Relaxed structures: R-3m BaSiF6(11-20) on Pnma SnSe(100)

2 cells of BaSiF6(11-20) on 3 of SnSe(100), with [1-102] along [011]; the film is strained by −0.1% and −0.4% in the plane and +0.4% along its normal. The learned potential PET-MAD placed the film on the substrate, for up to three pairs of terminations. DFT then relaxed up to 6 Å on each side of the interface, with the rest of the substrate held and the rest of the film rigid, and the same atoms of each slab alone.

The interface (12 Ba, 72 F, 24 Se, 12 Si and 24 Sn atoms), relaxed in r2SCAN+rVV10:
144
Lattice="4.1122 4.6081 0 -8.2244 4.6081 0 0 0 57.6" pbc="T T F"
Sn -5.156 4.126 7.16
Sn -1.044 4.126 7.16
Sn 3.068 4.126 7.16
Se -3.1 2.27 7.465
Se 1.012 2.27 7.465
Se -3.1 6.878 7.465
Se -5.158 4.575 9.862
Se -1.045 4.575 9.862
Se 3.067 4.575 9.862
Sn -3.103 1.81 10.164
Sn 1.01 1.81 10.164
Sn -3.103 6.418 10.164
Sn -1.028 2.869 12.924
Sn -5.14 7.477 12.924
Sn -1.028 7.477 12.924
Se -7.196 4.697 13.259
Se -3.084 4.697 13.259
Se 1.028 4.697 13.259
Se -1.028 2.393 15.649
Se -5.14 7.001 15.649
Se -1.028 7.001 15.649
Sn -7.196 5.173 15.984
Sn -3.084 5.173 15.984
Sn 1.028 5.173 15.984
Sn -5.14 4.043 18.667
Sn -1.028 4.043 18.667
Sn 3.084 4.043 18.667
Se -3.084 2.216 19.002
Se 1.028 2.216 19.002
Se -3.084 6.824 19.002
Se -5.14 4.519 21.392
Se -1.028 4.52 21.392
Se 3.084 4.519 21.392
Sn -3.084 1.739 21.727
Sn 1.028 1.739 21.727
Sn -3.084 6.347 21.727
Sn -5.142 7.41 24.37
Sn -1.029 7.393 24.448
Sn -1.055 2.759 24.529
Se 0.999 4.614 24.683
Se -7.198 4.644 24.789
Se -3.09 4.612 24.808
Se -1.028 6.893 27.127
Se -5.153 6.992 27.054
Se -1.036 2.25 27.291
Sn 0.979 4.926 27.395
Sn -7.15 5.091 27.456
Sn -3.108 5.16 27.487
F 2.329 4.13 30.071
F -0.613 4.368 30.07
F -1.878 6.439 30.142
F -4.657 6.624 30.121
F 1.497 2.14 31.218
Si -1.2 5.394 31.247
F 0.219 6.359 31.213
Si -5.295 7.692 31.229
Ba -1.187 1.939 31.285
Ba -5.305 4.233 31.309
F -2.61 4.421 31.265
F -3.868 8.637 31.266
F 2.281 4.098 32.441
F -0.519 4.379 32.438
F -1.817 6.387 32.489
F -4.676 6.694 32.47
F 0.178 1.773 33.667
F -2.571 2.087 33.662
F -3.943 4.075 33.673
F -6.679 4.392 33.666
F -1.879 4.074 34.84
Ba 0.867 4.234 34.831
F 3.611 4.398 34.846
Ba -3.249 6.538 34.839
Si -3.249 3.081 34.857
Si -7.356 5.389 34.858
F -5.99 6.385 34.852
F -0.503 6.695 34.859
F 0.187 1.775 36.043
F -2.568 2.085 36.042
F -3.925 4.079 36.043
F -6.68 4.389 36.042
F 2.24 4.077 37.237
F -0.516 4.387 37.238
F -1.872 6.381 37.237
F -4.628 6.691 37.238
Ba -1.192 1.929 38.428
F 1.559 2.075 38.433
Ba -5.304 4.233 38.428
F -2.554 4.379 38.433
Si -1.192 5.386 38.429
F 0.167 6.394 38.427
Si -5.304 7.69 38.429
F -3.945 8.698 38.427
F 2.243 4.079 39.621
F -0.512 4.389 39.62
F -1.869 6.383 39.621
F -4.624 6.694 39.62
F 0.184 1.773 40.815
F -2.572 2.083 40.816
F -3.928 4.077 40.815
F -6.684 4.387 40.816
Si -3.248 3.082 42.007
F -1.889 4.09 42.005
Ba 0.864 4.233 42.006
F 3.615 4.379 42.011
Si -7.361 5.386 42.007
F -6.001 6.394 42.005
Ba -3.248 6.537 42.006
F -0.497 6.683 42.011
F 0.187 1.775 43.199
F -2.568 2.085 43.198
F -3.925 4.079 43.199
F -6.68 4.389 43.198
F 2.24 4.077 44.393
F -0.516 4.387 44.394
F -1.872 6.381 44.393
F -4.628 6.691 44.394
Ba -1.192 1.928 45.627
F 1.549 2.09 45.592
Ba -5.305 4.232 45.627
F -2.563 4.394 45.592
Si -1.192 5.385 45.576
F 0.177 6.378 45.586
Si -5.304 7.689 45.576
F -3.936 8.682 45.586
F 2.241 4.079 46.771
F -0.51 4.39 46.771
F -1.871 6.383 46.771
F -4.622 6.694 46.771
F 0.22 1.776 48.035
F -2.619 2.065 48.032
F -3.892 4.08 48.035
F -6.731 4.369 48.032
Ba 0.862 4.223 49.121
Ba -3.25 6.527 49.121
F -1.818 4.018 49.239
F -5.93 6.322 49.239
Si -3.251 3.073 49.271
F 3.538 4.434 49.251
Si -7.364 5.377 49.271
F -0.575 6.738 49.251
F 0.256 1.83 50.403
F -2.638 2.016 50.401
F -3.856 4.134 50.403
F -6.75 4.32 50.401

The strained slab of R-3m BaSiF6(11-20) alone (12 Ba, 72 F and 12 Si atoms), relaxed in r2SCAN+rVV10:
96
Lattice="4.1122 4.6081 0 -8.2244 4.6081 0 0 0 33.6" pbc="T T F"
F 2.31 4.133 6.616
F -0.585 4.319 6.616
F -1.803 6.437 6.616
F -4.698 6.623 6.615
Si -1.197 5.376 7.747
Si -5.309 7.68 7.746
F 1.48 2.129 7.771
F -2.632 4.433 7.77
F 0.237 6.32 7.777
F -3.875 8.625 7.777
Ba -1.196 1.918 7.896
Ba -5.308 4.222 7.897
F 2.276 4.079 8.983
F -0.562 4.369 8.984
F -1.835 6.383 8.984
F -4.673 6.673 8.984
F 0.181 1.774 10.247
F -2.569 2.084 10.247
F -3.93 4.077 10.248
F -6.682 4.388 10.247
Si -3.25 3.081 11.441
F -1.882 4.074 11.429
Ba 0.862 4.231 11.391
F 3.604 4.393 11.429
Si -7.362 5.384 11.441
F -5.994 6.378 11.428
Ba -3.251 6.535 11.391
F -0.508 6.697 11.429
F 0.184 1.773 12.625
F -2.571 2.083 12.623
F -3.928 4.077 12.625
F -6.683 4.387 12.623
F 2.237 4.074 13.818
F -0.519 4.385 13.819
F -1.875 6.378 13.818
F -4.631 6.689 13.819
Ba -1.195 1.927 15.009
F 1.556 2.073 15.014
Ba -5.307 4.231 15.009
F -2.556 4.377 15.014
Si -1.195 5.383 15.011
F 0.164 6.392 15.008
Si -5.307 7.688 15.011
F -3.948 8.696 15.008
F 2.24 4.077 16.203
F -0.515 4.387 16.201
F -1.872 6.381 16.203
F -4.627 6.691 16.201
F 0.181 1.77 17.396
F -2.575 2.081 17.397
F -3.931 4.074 17.396
F -6.687 4.385 17.397
Si -3.251 3.079 18.589
F -1.892 4.088 18.586
Ba 0.861 4.231 18.587
F 3.612 4.377 18.592
Si -7.364 5.383 18.589
F -6.004 6.392 18.586
Ba -3.251 6.535 18.587
F -0.5 6.681 18.592
F 0.184 1.773 19.78
F -2.571 2.083 19.779
F -3.928 4.077 19.78
F -6.683 4.387 19.779
F 2.237 4.074 20.974
F -0.519 4.385 20.975
F -1.875 6.378 20.974
F -4.631 6.689 20.975
Ba -1.195 1.926 22.209
F 1.546 2.088 22.174
Ba -5.308 4.23 22.209
F -2.566 4.392 22.174
Si -1.195 5.383 22.157
F 0.174 6.376 22.167
Si -5.307 7.687 22.157
F -3.939 8.68 22.167
F 2.238 4.077 23.352
F -0.513 4.388 23.352
F -1.874 6.381 23.352
F -4.625 6.691 23.352
F 0.217 1.774 24.617
F -2.622 2.063 24.614
F -3.895 4.078 24.617
F -6.734 4.367 24.614
Ba 0.859 4.221 25.703
Ba -3.253 6.525 25.703
F -1.82 4.015 25.82
F 3.535 4.432 25.832
F -5.933 6.319 25.82
F -0.578 6.736 25.832
Si -3.254 3.071 25.853
Si -7.367 5.375 25.853
F 0.253 1.828 26.984
F -2.641 2.014 26.982
F -3.859 4.132 26.984
F -6.753 4.318 26.982
